Relaxed surfaces of Si12C11 (C222)

Miller indices refer to the conventional cell with roughly a = 52.2 Å, b = 4.4 Å, c = 4.4 Å. A slab's termination, or an adsorbate's site, needn't be the most stable one. Unless it was free, the lattice is the bulk crystal's, which may come from another functional.

A (100) slab (22 C and 24 Si atoms), relaxed in r2SCAN:
46
Lattice="4.363 0 0 0 4.3617 0 0 0 37.5431" pbc="T T F"
Si 0.962 1.22 6.809
Si 3.401 3.142 6.809
C 0 0 7.904
C 2.182 2.181 7.904
Si 3.264 1.082 8.984
Si 1.099 3.28 8.984
C 2.182 0 10.078
C 0 2.181 10.061
Si 1.088 1.093 11.157
Si 3.275 3.269 11.157
C 0 0 12.245
C 2.182 2.181 12.245
Si 3.272 1.09 13.333
Si 1.091 3.272 13.333
C 2.182 0 14.421
C 0 2.181 14.42
Si 1.091 1.091 15.508
Si 3.272 3.271 15.508
C 0 0 16.596
C 2.182 2.181 16.596
Si 3.272 1.09 17.684
Si 1.091 3.271 17.684
C 2.182 0 18.772
C 0 2.181 18.772
Si 1.091 1.09 19.859
Si 3.272 3.271 19.859
C 0 0 20.947
C 2.182 2.181 20.947
Si 3.272 1.091 22.035
Si 1.091 3.271 22.035
C 2.182 0 23.122
C 0 2.181 23.123
Si 1.091 1.09 24.21
Si 3.272 3.272 24.21
C 0 0 25.298
C 2.182 2.181 25.298
Si 3.275 1.093 26.386
Si 1.088 3.269 26.386
C 2.182 0 27.465
C 0 2.181 27.482
Si 1.099 1.082 28.559
Si 3.264 3.28 28.559
C 0 0 29.639
C 2.182 2.181 29.639
Si 3.401 1.22 30.734
Si 0.962 3.142 30.734
